Relaxed structures: amorphous In76Ga14Zn10 oxide

A learned potential made each cell by melting and quenching, and DFT then relaxed it at 0 K.

A cell of the glass, with its volume free (Ga6In32O61Zn4), relaxed in r2SCAN+rVV10:
103
Lattice="11.0149 0 0 0 11.0149 0 0 0 11.0149" pbc="T T T"
In 4.313 5.712 0.126
O 5.768 10.466 0.215
O 8.325 0.362 0.313
O 0.946 6.502 0.301
In 7.703 7.119 0.297
Ga 6.776 4.122 0.436
O 3.123 9.237 0.65
O 10.301 3.653 0.654
In 9.588 9.746 0.857
Zn 3.297 0.107 1.197
In 0.84 2.192 1.203
O 5.752 7.43 1.159
O 4.585 1.794 1.261
In 6.52 0.95 1.413
O 7.729 2.73 1.364
O 5.272 4.441 1.542
O 2.067 3.802 1.643
O 7.803 5.367 1.554
O 9.028 7.922 1.744
O 3.375 6.293 1.872
In 1.335 5.781 2.276
O 1.898 0.765 2.351
In 9.152 3.933 2.457
In 3.348 8.286 2.502
O 10.302 10.571 2.555
In 3.752 3.502 2.829
In 5.908 6.066 2.919
O 1.396 7.831 3.049
O 10.64 2.484 3.12
O 10.383 5.492 3.12
Ga 9.142 6.882 3.263
O 7.066 0.637 3.364
O 3.868 10.14 3.407
In 9.137 1.009 3.532
In 0.059 9.171 3.941
Ga 2.614 0.478 4.014
O 4.111 1.872 4.142
O 2.35 4.797 4.114
O 4.577 7.392 4.107
O 7.543 6.425 4.153
O 8.205 3.031 4.28
O 5.433 4.296 4.252
Zn 0.876 3.494 4.427
In 6.19 2.152 4.541
O 9.651 7.937 4.678
O 1.695 1.814 5.11
In 4.857 9.468 5.108
O 1.477 10.194 5.074
In 2.977 6.504 5.184
O 9.551 10.859 5.179
O 6.757 9.33 5.69
O 1.201 7.309 5.803
In 7.955 7.594 5.942
In 0.216 0.7 6.084
In 8.98 3.723 6.07
O 0.063 4.106 6.108
Zn 3.359 1.868 6.23
In 5.542 4.752 6.272
O 3.885 11.008 6.294
O 6.57 1.301 6.383
O 3.72 8.336 6.549
In 8.026 10.793 6.665
O 9.076 5.843 6.824
O 9.706 1.901 6.954
O 3.714 5.651 7.028
In 0.152 6.032 7.011
In 1.721 9.003 6.981
O 4.573 3.084 7.123
O 6.45 6.467 7.185
O 7.179 3.765 7.253
O 8.695 8.923 7.398
O 0.262 10.404 7.694
O 1.938 2.04 7.931
In 4.803 7.375 8.045
Ga 6.364 2.156 8.135
In 0.03 2.904 8.214
In 2.958 3.997 8.195
In 4.377 10.594 8.226
O 0.689 7.603 8.442
O 7.576 0.584 8.639
O 1.022 4.774 8.639
In 7.853 5.337 8.573
In 9.9 8.567 8.946
O 2.614 9.711 8.885
O 5.681 9.144 8.962
O 4.891 1.341 9.109
O 9.399 3.913 9.107
In 1.202 0.221 9.399
O 9.189 6.586 9.761
O 3.737 7.186 9.811
O 6.869 2.938 9.93
Ga 7.1 10.359 9.922
O 10.845 1.638 10.069
O 3.823 3.961 10.059
O 6.464 5.644 10.175
In 10.711 5.224 10.331
In 1.823 8.116 10.302
O 8.252 8.96 10.318
In 8.848 2.225 10.429
Ga 4.043 2.191 10.529
O 0.138 9.536 10.458
O 2.428 1.257 10.761
Zn 4.908 8.744 10.917

A cell of the glass, with its volume free (Ga6In32O61Zn4), relaxed in r2SCAN+rVV10:
103
Lattice="11.0739 0 0 0 11.0739 0 0 0 11.0739" pbc="T T T"
O 6.267 8.28 0.23
In 10.717 6.157 0.263
O 3.622 1.602 0.386
O 3.708 7.417 0.444
O 8.045 10.554 0.445
In 1.948 8.645 0.522
O 10.476 1.142 0.708
O 4.24 4.078 0.782
In 6.193 3.23 1.008
O 8.955 7.036 0.983
O 8.408 3.161 1.207
In 10.688 3.141 1.273
Ga 3.673 0.048 1.545
O 1.711 3.48 1.723
O 10.57 9.415 1.664
O 1.073 7.096 1.778
In 5.196 7.994 1.994
O 10.446 5.06 2.119
O 2.246 10.008 2.151
O 6.592 1.381 2.343
O 5.076 10.103 2.254
In 7.168 10.377 2.268
Zn 3.521 3.134 2.37
O 6.291 6.19 2.378
In 10.798 0.178 2.586
In 8.438 5.828 2.619
In 1.433 5.305 2.812
Zn 10.657 8.025 2.952
O 3.794 1.364 3.106
O 5.784 3.581 3.065
O 10.409 2.3 3.234
In 8.321 2.438 3.222
O 8.771 0.123 3.445
O 3.414 4.871 3.611
Ga 5.262 5.275 3.609
O 3.919 7.865 3.683
O 6.855 8.801 3.73
Ga 2.445 9.023 3.753
Ga 5.529 1.808 3.934
O 9.435 7.033 4.078
O 8.653 4.419 4.213
O 0.934 0.424 4.288
O 0.782 8.591 4.401
Zn 2.838 0.85 4.72
O 0.894 4.514 4.724
In 5.082 9.319 4.935
O 7.282 2.26 5.041
O 5.8 0.231 5.125
In 0.108 2.307 5.14
O 6.127 5.681 5.188
O 3.137 10.068 5.151
In 7.807 7.755 5.347
In 7.968 0.134 5.381
O 4.554 2.749 5.377
In 10.184 5.369 5.509
In 2.933 4.147 5.579
Zn 7.332 4.181 5.641
In 0.415 10.068 5.874
O 10.07 0.626 6.026
O 2.035 2.262 6.053
O 5.975 8.177 6.446
O 8.494 9.455 6.404
O 10.109 3.321 6.726
O 8.733 6.371 6.665
O 3.371 5.741 6.776
In 5.72 1.951 6.891
In 5.36 6.264 7.053
O 7.441 0.905 7.403
O 6.472 4.005 7.437
O 0.335 5.658 7.428
O 0.256 8.662 7.426
O 1.578 10.959 7.525
Ga 2.314 1.537 7.779
In 9.445 1.496 7.768
O 4.115 1.617 8.213
In 10.003 7.201 8.191
In 7.681 9.944 8.298
In 2.092 6.422 8.362
Ga 1.468 9.458 8.615
In 10.876 4.035 8.679
O 2.951 8.316 8.654
O 5.774 10.233 8.936
O 1.382 2.563 8.959
O 5.623 6.79 9.055
O 9.27 0.036 9.23
In 7.54 4.077 9.193
O 9.195 2.822 9.356
O 9.07 5.614 9.446
O 8.731 8.43 9.396
O 3.004 4.976 9.543
O 0.552 7.149 9.785
In 4.741 8.661 9.823
In 4.869 0.741 9.968
O 6.535 2.118 10.273
O 0.838 9.82 10.294
In 7.588 6.955 10.477
In 4.589 5.704 10.641
In 2.413 3.317 10.709
O 0.34 4.268 10.673
O 6.623 4.994 10.816
In 9.868 9.736 10.791
In 8.518 1.39 10.87
O 3.689 10.178 10.853

A cell of the glass, with its volume free (Ga6In32O61Zn4), relaxed in r2SCAN+rVV10:
103
Lattice="10.9727 0 0 0 10.9727 0 0 0 10.9727" pbc="T T T"
O 3.541 9.922 0.12
In 2.669 0.903 0.166
In 0.699 4.178 0.193
In 5.264 8.576 0.402
O 9.784 10.56 0.388
O 10.015 2.771 0.846
O 1.769 5.871 0.767
O 6.613 6.963 0.762
O 1.797 2.651 1.039
O 7.565 4.264 1.007
Ga 3.548 6.091 1.038
Ga 9.83 7.397 1.037
O 7.347 1.183 1.154
O 10.208 5.611 1.25
O 4.678 4.625 1.308
In 2.022 8.941 1.252
O 4.321 1.796 1.375
In 7.909 9.991 1.359
In 10.687 1.022 1.758
O 1.509 10.896 1.822
O 3.651 7.763 1.932
O 0.41 7.98 2.039
O 8.753 8.267 2.233
O 5.923 9.58 2.225
In 6.483 5.602 2.339
In 9.317 4.119 2.424
Zn 4.918 0.29 2.455
In 3.228 3.281 2.528
In 0.987 6.003 2.817
Ga 7.578 1.378 2.942
O 9.01 0.115 2.992
O 2.957 5.284 3.122
O 0.282 4.111 3.308
Zn 10.129 8.529 3.589
O 8.151 5.321 3.736
In 4.651 8.426 3.679
O 3.691 10.329 3.697
O 0.271 1.439 3.809
O 8.577 2.626 3.782
O 6.109 0.982 4.014
O 5.548 6.558 3.955
In 1.837 0.068 4.159
O 5.289 3.763 4.336
O 2.754 2.23 4.355
O 10.968 6.87 4.475
Ga 9.911 0.459 4.701
O 10.923 9.795 4.784
In 7.329 3.741 4.988
In 4.03 5.441 4.993
O 2.971 7.944 5.146
In 0.877 3.318 5.169
In 4.562 2.117 5.428
In 9.318 6.055 5.551
O 5.583 8.874 5.58
O 8.334 7.869 5.684
O 8.582 10.648 5.743
In 6.567 10.662 5.678
O 2.137 4.967 5.809
O 10.156 4.24 6.13
In 1.451 6.912 6.125
O 10.405 1.418 6.336
O 2.078 10.738 6.264
Zn 9.798 8.996 6.386
O 7.412 5.159 6.503
In 6.533 7.136 6.463
In 3.699 9.459 6.459
O 4.822 0.451 6.593
O 7.23 2.276 6.559
O 4.695 6.262 6.815
O 10.588 7.271 7.15
O 4.495 3.341 7.165
In 8.644 0.93 7.504
O 1.439 2.761 7.459
In 0.934 0.75 7.61
In 6.551 3.735 7.946
O 7.082 10.538 7.895
In 10.154 3.681 8.091
O 2.21 7.177 8.176
Ga 3.054 3.029 8.277
O 9.852 9.926 8.333
O 4.253 9.498 8.441
O 7.031 7.278 8.535
In 3.945 5.94 8.696
In 5.329 0.316 8.792
In 8.007 8.974 9.035
O 9.585 1.887 9.057
In 0.254 6.973 9.124
O 8.344 4.244 9.164
O 0.226 4.927 9.328
O 3.738 1.631 9.429
Zn 2.872 8.681 9.443
O 6.39 2.119 9.544
O 5.685 4.882 9.472
O 1.172 0.404 9.624
O 3.091 4.233 9.67
Ga 10.822 10.138 9.945
In 7.475 5.901 10.152
O 9.344 7.496 10.203
O 0.998 8.658 10.244
O 3.973 7.147 10.413
O 6.787 9.754 10.52
In 8.207 2.551 10.666
In 4.906 3.24 10.682

A cell of the glass, with its volume free (Ga5In31O59Zn5), relaxed in r2SCAN+rVV10:
100
Lattice="10.9564 0 0 0 10.9564 0 0 0 10.9564" pbc="T T T"
Zn 8.223 3.494 0.004
O 5.084 8.795 0.135
In 0.496 9.675 0.304
O 6.392 3.087 0.429
O 0.993 4.418 0.511
O 7.695 7.825 0.52
O 3.605 3.211 0.566
O 9.451 2.29 0.996
O 4.847 0.526 1.328
O 0.406 7.549 1.306
O 2.312 9.542 1.311
O 3.453 6.741 1.388
In 5.618 7.264 1.524
Ga 8.867 9.11 1.579
O 7.427 10.413 1.569
O 1.528 1.838 1.723
In 2.901 4.825 1.678
O 10.265 10.539 1.963
Ga 2.116 7.86 2.079
In 0.033 3.499 2.242
In 3.653 1.862 2.436
O 6.804 5.838 2.42
In 8.563 1.078 2.575
Zn 5.871 10.27 2.948
O 4.383 3.823 2.994
Zn 6.293 4.146 3.116
O 8.858 8.274 3.198
O 5.151 8.482 3.151
In 0.662 0.565 3.345
O 1.643 4.56 3.272
O 7.385 2.603 3.455
O 10.198 2.152 3.682
O 9.913 5.077 3.658
In 8.186 6.426 3.856
O 2.007 7.468 3.894
O 4.801 0.667 4.088
O 2.274 10.39 4.082
O 7.508 10.905 4.124
O 2.441 2.085 4.27
In 0.732 5.804 4.7
In 3.347 3.975 4.832
O 10.611 10.309 4.805
In 8.976 3.501 4.94
In 4.356 7.702 4.891
O 7.266 4.83 4.975
In 8.739 9.499 4.992
Ga 3.223 0.641 5.093
In 6.441 1.533 5.125
In 1.213 9.02 5.265
O 4.433 5.734 5.459
O 8.421 7.471 5.733
O 4.936 3.004 5.896
O 1.755 4.508 6.018
O 5.862 8.689 6.028
O 8.157 2.101 6.214
O 0.516 7.234 6.267
O 3.131 8.707 6.274
O 9.784 4.629 6.54
In 5.997 4.863 6.623
Zn 9.764 6.517 6.949
O 3.107 0.694 6.961
O 5.964 0.631 7.093
O 8.362 9.841 7.104
Ga 7.254 8.117 7.191
O 0.773 9.718 7.344
In 4.71 9.905 7.329
In 4.608 2.105 7.831
In 7.993 0.956 7.903
In 2.069 4.702 7.994
O 6.425 6.467 7.96
In 1.915 8.02 8.013
In 1.153 0.663 8.079
O 6.01 3.648 8.368
In 10.013 3.855 8.434
O 8.841 7.48 8.414
In 9.925 9.293 8.496
O 0.863 2.704 8.626
O 3.116 6.413 8.635
O 10.035 0.457 8.668
O 0.315 5.535 8.719
O 6.271 8.939 8.676
O 3.477 9.206 8.936
O 3.336 3.421 8.959
O 8.638 2.638 9.213
In 4.773 7.481 9.296
O 0.527 8.212 9.627
O 4.553 0.974 9.671
In 7.667 6.438 9.828
O 7.314 0.609 9.997
In 5.005 4.12 10.13
O 1.668 0.344 10.151
Zn 9.359 0.996 10.444
O 9.147 5.154 10.445
In 6.992 9.596 10.529
In 1.853 2.493 10.564
O 5.667 6.03 10.601
In 0.08 6.262 10.657
O 9.373 9.735 10.652
In 3.6 10.323 10.783
Ga 5.867 1.385 10.93

A cell of the glass, with its volume free (Ga6In30O58Zn4), relaxed in r2SCAN+rVV10:
98
Lattice="10.8058 0 0 0 10.8058 0 0 0 10.8058" pbc="T T T"
O 6.601 8.19 0.015
O 3.495 1.115 0.104
In 1.714 2.209 0.087
Ga 10.694 8.614 0.137
O 9.608 7.148 0.202
O 3.814 8.483 0.174
In 8.463 0.953 0.29
O 6.545 5.652 0.892
O 7.936 2.859 1.022
O 10.722 1.727 1.096
In 5.413 9.763 1.068
Ga 4.488 2.323 1.206
O 1.884 6.6 1.398
O 1.059 9.251 1.432
O 2.843 3.395 1.523
In 7.963 7.38 1.529
O 10.581 4.721 1.71
Ga 2.637 8.281 1.729
Zn 3.071 5.232 2.097
O 5.325 0.787 2.155
In 0.317 0.147 2.403
In 9.575 3.086 2.442
O 8.523 0.781 2.475
O 6.927 9.057 2.466
Zn 6.861 2.021 2.637
O 4.004 9.092 2.709
O 2.258 0.862 2.772
O 5.184 3.184 2.761
In 6.138 4.934 2.834
O 9.623 7.531 2.924
In 0.466 6.245 3.033
O 4.383 6.163 3.233
In 2.159 2.78 3.536
O 7.107 6.58 3.493
O 7.79 3.579 3.592
In 3.991 0.247 3.799
In 5.572 8.067 3.819
O 1.977 4.814 3.944
In 7.814 10.263 3.969
O 0.075 2.367 4.054
O 1.783 7.663 4.077
O 10.517 10.318 4.243
O 10.024 5.113 4.674
In 8.815 6.839 4.72
O 5.677 10.195 4.757
O 3.563 2.127 4.977
In 3.142 6.354 5.126
O 8.373 0.873 5.341
O 7.813 8.614 5.273
Ga 10.223 1.133 5.354
In 1.187 9.255 5.374
In 8.333 3.879 5.551
Zn 0.689 4.321 5.623
O 2.949 10.432 5.56
O 4.797 7.673 5.697
In 4.868 3.111 6.172
O 10.343 7.927 6.215
O 7.809 5.745 6.337
O 4.39 5.099 6.46
O 9.612 2.659 6.625
O 1.716 5.725 6.6
In 4.682 9.681 6.631
O 0.421 0.202 6.69
O 6.795 2.979 6.692
Ga 8.768 8.682 6.823
O 1.402 3.16 6.986
In 2.301 1.194 7.138
In 5.925 6.512 7.129
O 2.171 8.266 7.059
In 7.838 1.269 7.332
Ga 0.771 7.119 7.429
O 6.077 0.184 7.749
O 8.717 10.138 7.883
O 3.841 2.596 7.951
O 7.787 7.692 8.029
In 2.751 4.568 8.142
Zn 8.596 5.931 8.322
O 5.142 8.274 8.328
O 3.472 10.555 8.278
In 10.519 3.036 8.487
O 10.574 6.149 8.545
In 10.544 10.622 8.809
O 6.383 5.505 8.926
In 2.968 8.561 9.011
O 1.059 1.369 9.066
O 8.999 1.592 9.12
In 6.957 9.34 9.073
In 4.83 1.184 9.256
O 3.36 6.259 9.263
O 0.825 8.804 9.333
O 9.046 4.375 9.496
O 1.258 3.994 9.742
In 5.194 6.719 10.217
In 7.117 4.071 10.318
O 6.509 0.128 10.43
O 5.419 2.891 10.456
In 10.711 5.418 10.556
O 9.537 10.03 10.667

A cell of the glass, with its volume free (Ga6In32O61Zn4), relaxed in r2SCAN+rVV10:
103
Lattice="11.0312 0 0 0 11.0312 0 0 0 11.0312" pbc="T T T"
O 3.548 0.04 0.246
O 9.588 10.126 0.222
O 6.458 0.149 0.332
O 3.875 5.302 0.26
O 6.913 8.44 0.274
O 1.508 6.864 0.89
In 10.765 8.053 0.875
O 9.006 1.99 1.093
O 9.386 6.434 1.198
In 5.329 9.648 1.214
O 0.678 1.005 1.305
In 9.533 4.221 1.415
In 7.335 6.61 1.369
Ga 9.91 0.381 1.557
In 6.99 1.953 1.566
In 2.041 10.383 1.602
O 3.049 2.597 1.671
In 3.535 7.088 1.655
O 7.472 4.138 1.945
Zn 3.797 4.279 1.964
O 0.256 3.968 2.34
O 5.531 6.638 2.44
O 0.316 9.505 2.354
O 3.419 9.033 2.465
In 1.424 2.243 2.903
O 2.906 5.652 3.108
O 9.01 10.953 3.112
O 5.938 9.356 3.246
O 6.248 1.213 3.258
O 4.868 3.649 3.486
O 3.036 0.583 3.605
In 0.889 5.384 3.664
O 7.882 6.343 3.747
O 10.972 7.19 3.732
In 6.743 4.552 3.83
Zn 0.746 8.85 4.116
O 0.006 1.735 4.344
In 7.182 10.648 4.282
In 6.241 7.524 4.408
In 3.971 9.834 4.354
In 4.627 1.78 4.451
O 1.899 3.512 4.606
Ga 9.924 0.355 4.666
In 3.66 4.677 4.963
In 9.39 6.982 5.052
O 5.463 5.711 5.336
O 10.476 5.057 5.356
O 7.945 8.622 5.353
O 10.857 10.023 5.445
O 7.392 3.559 5.488
O 2.307 9.043 5.478
O 5.336 0.059 5.551
O 8.389 0.527 5.675
O 2.352 6.102 5.774
O 4.941 8.472 5.76
Ga 0.883 2.439 5.873
O 4.469 3.051 6.27
O 2.004 0.977 6.351
Ga 1.33 10.323 6.449
In 9.067 4.034 6.608
In 3.349 7.541 6.77
O 10.291 2.283 6.917
O 10.308 7.518 6.938
In 6.186 4.531 7.003
In 0.825 5.457 6.976
Zn 8.61 8.728 7.202
O 7.941 5.79 7.328
O 1.649 3.48 7.358
In 5.553 9.993 7.385
In 8.536 1.043 7.625
In 3.251 2.003 7.724
O 1.223 9.572 8.145
O 7.687 3.063 8.152
O 10.368 4.814 8.219
O 4.185 8.504 8.345
O 4.082 0.142 8.438
O 4.945 5.556 8.406
Ga 0.244 7.994 8.436
O 6.985 8.611 8.415
O 9.363 10.125 8.384
O 1.714 6.75 8.504
O 6.817 0.272 8.6
In 0.105 2.96 8.91
O 1.39 1.213 9.256
In 8.838 5.947 9.269
O 9.585 1.545 9.477
O 4.095 2.641 9.567
In 5.643 7.402 9.55
In 3.022 9.711 9.655
In 10.94 10.793 9.682
Zn 5.415 1.056 9.84
O 10.138 7.556 9.811
Ga 8.244 2.771 9.965
In 7.816 9.921 10.047
In 5.301 4.335 10.087
In 1.945 5.66 10.342
O 1.303 3.761 10.403
O 9.259 4.214 10.412
O 6.884 5.851 10.373
O 6.523 2.726 10.679
O 1.23 9.483 10.75
In 2.473 2.006 10.869
O 4.217 8.269 10.959
